Relaxed structures: Pnma SrZrO3(001) on F-43m LiAlGe(110)

1 cell of SrZrO3(001) on 2 of LiAlGe(110), with [100] along [001]; the film is strained by +2.6% and +2.1% in the plane and −1.8% along its normal. The learned potential PET-MAD placed the film on the substrate, for up to three pairs of terminations. DFT then relaxed up to 6 Å on each side of the interface, with the rest of the substrate held and the rest of the film rigid, and the same atoms of each slab alone.

The interface (22 Al, 22 Ge, 22 Li, 42 O, 14 Sr and 14 Zr atoms), relaxed in r2SCAN+rVV10:
136
Lattice="0 5.9513 0 -8.4164 0 0 0 0 56" pbc="T T F"
Li -4.209 5.789 7.074
Li -0.001 5.789 7.074
Ge -6.313 1.437 7.295
Ge -2.105 1.437 7.295
Al -4.209 2.587 7.855
Al 0 2.587 7.855
Al -6.312 0.063 9.44
Al -2.104 0.063 9.44
Li -6.312 3.006 9.54
Li -2.104 3.006 9.54
Ge -4.208 4.513 9.481
Ge 0 4.513 9.481
Ge -6.312 1.478 11.624
Ge -2.104 1.478 11.624
Al -4.208 2.965 11.597
Al 0 2.965 11.597
Li -4.208 5.945 11.607
Li 0.001 5.945 11.607
Al -6.312 0 13.707
Al -2.104 0 13.707
Li -6.312 2.976 13.707
Li -2.104 2.976 13.707
Ge -4.208 4.463 13.707
Ge 0 4.463 13.707
Li -4.208 0 15.811
Li 0 0 15.811
Ge -6.312 1.488 15.811
Ge -2.104 1.488 15.811
Al -4.208 2.976 15.811
Al 0 2.976 15.811
Al -6.312 0 17.915
Al -2.104 0 17.915
Li -6.312 2.976 17.915
Li -2.104 2.976 17.915
Ge -4.208 4.463 17.915
Ge 0 4.463 17.915
Li -4.208 0 20.019
Li 0 0 20.019
Ge -6.312 1.488 20.019
Ge -2.104 1.488 20.019
Al -4.208 2.976 20.019
Al 0 2.976 20.019
Al -6.312 0 22.123
Al -2.104 0 22.123
Li -6.312 2.976 22.123
Li -2.104 2.976 22.123
Ge -4.208 4.463 22.123
Ge 0 4.463 22.123
Ge -6.313 1.481 24.236
Ge -2.104 1.48 24.244
Al -4.208 2.964 24.217
Al -0.001 2.964 24.217
Li -4.208 5.946 24.217
Li -0.001 5.946 24.217
Ge -4.209 4.48 26.296
Ge -0.001 4.48 26.296
Al -6.313 0.022 26.391
Al -2.105 0.018 26.402
Li -6.313 2.937 26.357
Li -2.105 2.939 26.36
Al -4.209 2.958 28.294
Al -0.002 2.958 28.293
Ge -6.314 1.433 28.581
Ge -2.105 1.442 28.599
Li -4.21 5.708 28.599
Li -0.001 5.708 28.598
O -4.197 4.039 29.791
O -0.014 4.04 29.791
Zr -4.211 2.392 31.15
Zr -0.002 2.392 31.148
Sr -6.314 5.108 31.056
Sr -2.107 5.157 31.07
O -6.315 2.569 31.43
O -2.107 2.581 31.559
O -8.329 0.519 32.015
O -4.301 0.519 32.015
O -8.33 3.669 32.768
O -4.299 3.669 32.77
O -2.107 5.41 33.651
Sr -6.314 2.402 33.878
Zr -4.187 5.469 33.86
Zr -0.026 5.468 33.858
Sr -2.106 2.738 33.993
O -6.315 5.53 34.117
O -3.992 1.26 35.04
O -0.222 1.254 35.046
O -3.904 4.227 35.539
O -0.314 4.217 35.532
O -6.313 2.631 36.344
Zr -4.21 2.502 36.722
Zr -0.002 2.505 36.722
Sr -2.106 5.693 36.666
Sr -6.315 5.261 36.779
O -2.107 2.381 37.099
O -8.106 0.79 37.913
O -4.518 0.781 37.905
O -8.112 3.764 38.373
O -4.516 3.756 38.379
O -2.108 5.362 39.186
Sr -6.315 2.287 39.506
Sr -2.104 2.717 39.618
Zr -4.211 5.478 39.562
Zr -0.003 5.48 39.562
O -6.314 5.599 39.941
O -3.907 1.251 40.745
O -0.313 1.241 40.753
O -3.904 4.227 41.219
O -0.314 4.217 41.212
O -6.313 2.631 42.024
Sr -2.106 5.693 42.346
Zr -4.21 2.502 42.402
Zr -0.002 2.505 42.402
Sr -6.315 5.261 42.459
O -2.107 2.381 42.779
O -8.106 0.79 43.592
O -4.518 0.781 43.585
O -8.112 3.764 44.053
O -4.516 3.756 44.059
O -2.105 5.341 44.931
Sr -6.316 2.268 45.165
Sr -2.108 2.723 45.26
Zr -8.404 5.437 45.272
Zr -4.225 5.434 45.271
O -6.314 5.644 45.608
O -3.995 1.387 46.257
O -0.221 1.388 46.258
O -4.057 4.316 46.978
O -0.152 4.315 46.978
O -6.312 2.669 47.948
Zr -4.179 2.27 48.003
Zr -0.034 2.271 48.004
Sr -6.314 5.331 48.117
Sr -2.105 5.382 48.245
O -2.105 2.686 48.281
O -8.367 0.613 48.97
O -4.253 0.61 48.967

The strained slab of Pnma SrZrO3(001) alone (42 O, 14 Sr and 14 Zr atoms), relaxed in r2SCAN+rVV10:
70
Lattice="0 5.9513 0 -8.4164 0 0 0 0 32" pbc="T T F"
O -4.167 4.359 6.591
O -0.047 4.359 6.591
O -6.315 2.277 7.272
Sr -6.314 5.562 7.3
Sr -2.107 5.605 7.446
O -2.107 2.316 7.619
Zr -8.386 2.705 7.561
Zr -4.244 2.705 7.563
O -8.271 0.667 8.582
O -4.36 0.667 8.582
O -8.197 3.588 9.304
O -4.432 3.588 9.306
O -2.107 5.284 9.947
Sr -6.315 2.245 10.301
Zr -4.199 5.489 10.293
Zr -0.015 5.488 10.292
Sr -2.106 2.701 10.391
O -6.316 5.587 10.625
O -3.914 1.215 11.501
O -0.3 1.21 11.506
O -3.904 4.212 11.977
O -0.315 4.202 11.97
O -6.314 2.616 12.781
Sr -2.106 5.678 13.104
Zr -4.211 2.488 13.16
Zr -0.003 2.49 13.16
Sr -6.315 5.246 13.216
O -2.108 2.366 13.537
O -4.519 0.766 14.343
O -8.107 0.775 14.35
O -8.113 3.749 14.811
O -4.517 3.741 14.817
O -2.109 5.347 15.623
Sr -6.316 2.272 15.944
Zr -4.212 5.463 16
Zr -0.004 5.465 16
Sr -2.105 2.702 16.055
O -6.314 5.584 16.378
O -3.907 1.236 17.183
O -0.314 1.226 17.19
O -0.315 4.202 17.649
O -3.904 4.212 17.656
O -6.314 2.616 18.461
Zr -4.211 2.488 18.84
Zr -0.003 2.49 18.839
Sr -2.106 5.678 18.783
Sr -6.315 5.246 18.896
O -2.108 2.366 19.217
O -8.107 0.775 20.03
O -4.519 0.766 20.023
O -8.113 3.749 20.49
O -4.517 3.741 20.497
O -2.106 5.326 21.369
Sr -6.317 2.253 21.602
Sr -2.109 2.708 21.697
Zr -8.405 5.422 21.709
Zr -4.225 5.42 21.708
O -6.314 5.629 22.045
O -3.996 1.372 22.695
O -0.221 1.373 22.696
O -4.058 4.301 23.416
O -0.153 4.3 23.416
Zr -4.18 2.255 24.44
Zr -0.035 2.256 24.441
O -6.313 2.654 24.385
Sr -6.315 5.316 24.555
O -2.106 2.671 24.718
Sr -2.106 5.367 24.683
O -8.367 0.598 25.407
O -4.253 0.595 25.405

The interface (22 Al, 22 Ge, 22 Li, 42 O, 14 Sr and 14 Zr atoms), relaxed in r2SCAN+rVV10:
136
Lattice="0 5.9513 0 -8.4164 0 0 0 0 56" pbc="T T F"
Li -4.209 5.789 6.983
Li -0.001 5.789 6.983
Ge -6.313 1.437 7.204
Ge -2.105 1.437 7.204
Al -4.209 2.587 7.763
Al 0 2.587 7.763
Al -6.312 0.063 9.348
Al -2.104 0.063 9.348
Li -6.312 3.006 9.448
Li -2.104 3.006 9.448
Ge -4.208 4.513 9.39
Ge 0 4.513 9.39
Ge -6.312 1.478 11.533
Ge -2.104 1.478 11.533
Al -4.208 2.965 11.506
Al 0 2.965 11.506
Li -4.208 5.945 11.516
Li 0.001 5.945 11.516
Al -6.312 0 13.616
Al -2.104 0 13.616
Li -6.312 2.976 13.616
Li -2.104 2.976 13.616
Ge -4.208 4.463 13.616
Ge 0 4.463 13.616
Li -4.208 0 15.72
Li 0 0 15.72
Ge -6.312 1.488 15.72
Ge -2.104 1.488 15.72
Al -4.208 2.976 15.72
Al 0 2.976 15.72
Al -6.312 0 17.824
Al -2.104 0 17.824
Li -6.312 2.976 17.824
Li -2.104 2.976 17.824
Ge -4.208 4.463 17.824
Ge 0 4.463 17.824
Li -4.208 0 19.928
Li 0 0 19.928
Ge -6.312 1.488 19.928
Ge -2.104 1.488 19.928
Al -4.208 2.976 19.928
Al 0 2.976 19.928
Al -6.312 0 22.032
Al -2.104 0 22.032
Li -6.312 2.976 22.032
Li -2.104 2.976 22.032
Ge -4.208 4.463 22.032
Ge 0 4.463 22.032
Ge -2.106 1.483 24.145
Al -4.21 2.967 24.126
Al -0.001 2.967 24.126
Li -4.21 5.947 24.125
Li -0.001 5.947 24.125
Ge -6.314 1.482 24.152
Ge -4.211 4.483 26.204
Ge -0.003 4.483 26.205
Al -6.315 0.021 26.311
Al -2.107 0.025 26.3
Li -6.315 2.942 26.268
Li -2.107 2.94 26.265
Al -4.213 2.962 28.202
Al -0.004 2.962 28.202
Ge -6.317 1.445 28.507
Ge -2.109 1.436 28.488
Li -4.216 5.712 28.506
Li -0.009 5.712 28.506
O -8.414 4.043 29.7
O -4.23 4.044 29.699
Sr -2.12 5.113 30.963
Sr -6.329 5.163 30.978
Zr -4.228 2.397 31.056
Zr -0.021 2.397 31.058
O -2.119 2.573 31.338
O -6.327 2.585 31.466
O -4.133 0.524 31.923
O -0.105 0.523 31.922
O -4.135 3.673 32.676
O -0.106 3.673 32.679
O -6.329 5.414 33.558
Sr -2.122 2.403 33.786
Zr -8.41 5.472 33.768
Zr -4.248 5.472 33.766
Sr -6.329 2.742 33.901
O -2.121 5.537 34.025
O -8.213 1.264 34.948
O -4.445 1.258 34.953
O -8.126 4.23 35.447
O -4.536 4.22 35.44
O -2.119 2.635 36.252
Zr -4.224 2.508 36.63
Zr -0.016 2.506 36.63
Sr -6.328 5.696 36.574
Sr -2.121 5.264 36.687
O -6.33 2.384 37.007
O -3.912 0.793 37.821
O -0.324 0.785 37.813
O -3.918 3.767 38.281
O -0.322 3.759 38.287
O -6.33 5.365 39.094
Sr -2.121 2.29 39.414
Sr -6.326 2.721 39.526
Zr -4.225 5.483 39.471
Zr -0.017 5.481 39.47
O -2.119 5.603 39.849
O -4.535 1.245 40.661
O -8.129 1.254 40.653
O -8.126 4.23 41.127
O -4.536 4.22 41.12
O -2.119 2.635 41.932
Zr -4.224 2.508 42.31
Zr -0.016 2.506 42.31
Sr -6.328 5.696 42.254
Sr -2.121 5.264 42.367
O -6.33 2.384 42.687
O -3.912 0.793 43.501
O -0.324 0.785 43.493
O -3.918 3.767 43.961
O -0.322 3.759 43.967
O -6.347 5.501 44.787
Sr -2.122 2.316 45.134
Sr -6.307 2.608 45.183
Zr -0.018 5.434 45.166
Zr -4.222 5.507 45.153
O -2.122 5.546 45.508
O -8.278 1.381 46.19
O -4.7 3.978 46.49
O -4.385 0.999 46.637
O -8.179 4.326 46.918
O -2.13 2.693 47.79
Zr -8.409 2.297 47.929
Zr -4.294 2.849 48.018
Sr -2.063 5.389 48.037
Sr -6.278 5.62 48.068
O -6.321 2.37 48.244
O -0.143 0.652 48.915
O -4.183 4.473 49.062

The strained slab of Pnma SrZrO3(001) alone (42 O, 14 Sr and 14 Zr atoms), relaxed in r2SCAN+rVV10:
70
Lattice="0 5.9513 0 -8.4164 0 0 0 0 32" pbc="T T F"
O -8.394 4.363 6.498
O -4.274 4.363 6.498
O -2.126 2.281 7.179
Sr -2.126 5.567 7.207
Sr -6.335 5.609 7.353
O -6.334 2.321 7.527
Zr -4.197 2.709 7.469
Zr -0.055 2.709 7.471
O -4.082 0.671 8.489
O -0.171 0.671 8.489
O -4.007 3.593 9.211
O -0.244 3.593 9.213
O -6.335 5.288 9.854
Sr -2.126 2.249 10.209
Zr -4.242 5.492 10.199
Zr -0.01 5.493 10.2
Sr -6.333 2.705 10.297
O -2.127 5.592 10.533
O -8.142 1.22 11.408
O -4.528 1.214 11.413
O -8.132 4.216 11.884
O -4.543 4.207 11.877
O -2.126 2.621 12.689
Sr -6.334 5.683 13.011
Zr -4.231 2.494 13.067
Zr -0.022 2.492 13.067
Sr -2.127 5.251 13.124
O -6.336 2.371 13.444
O -0.33 0.771 14.25
O -3.918 0.779 14.257
O -0.328 3.746 14.724
O -3.924 3.753 14.718
O -6.336 5.352 15.53
Sr -2.127 2.276 15.851
Zr -4.231 5.469 15.907
Zr -0.023 5.468 15.907
Sr -6.333 2.707 15.963
O -2.126 5.589 16.285
O -8.135 1.241 17.09
O -4.541 1.231 17.098
O -8.132 4.216 17.564
O -4.543 4.207 17.556
O -2.126 2.621 18.368
Zr -4.231 2.494 18.747
Zr -0.022 2.492 18.747
Sr -6.334 5.683 18.691
Sr -2.127 5.251 18.803
O -6.336 2.371 19.124
O -3.918 0.779 19.937
O -0.33 0.771 19.93
O -0.328 3.746 20.404
O -3.924 3.753 20.398
O -6.354 5.488 21.224
Sr -2.128 2.302 21.57
Sr -6.313 2.595 21.62
Zr -0.024 5.421 21.603
Zr -4.229 5.493 21.59
O -2.129 5.532 21.945
O -8.285 1.367 22.627
O -4.707 3.964 22.926
O -4.391 0.985 23.073
O -8.185 4.312 23.355
O -2.136 2.679 24.227
Zr -8.415 2.283 24.366
Zr -4.3 2.835 24.455
Sr -2.07 5.375 24.473
Sr -6.285 5.607 24.504
O -6.327 2.357 24.681
O -0.149 0.639 25.351
O -4.189 4.46 25.498
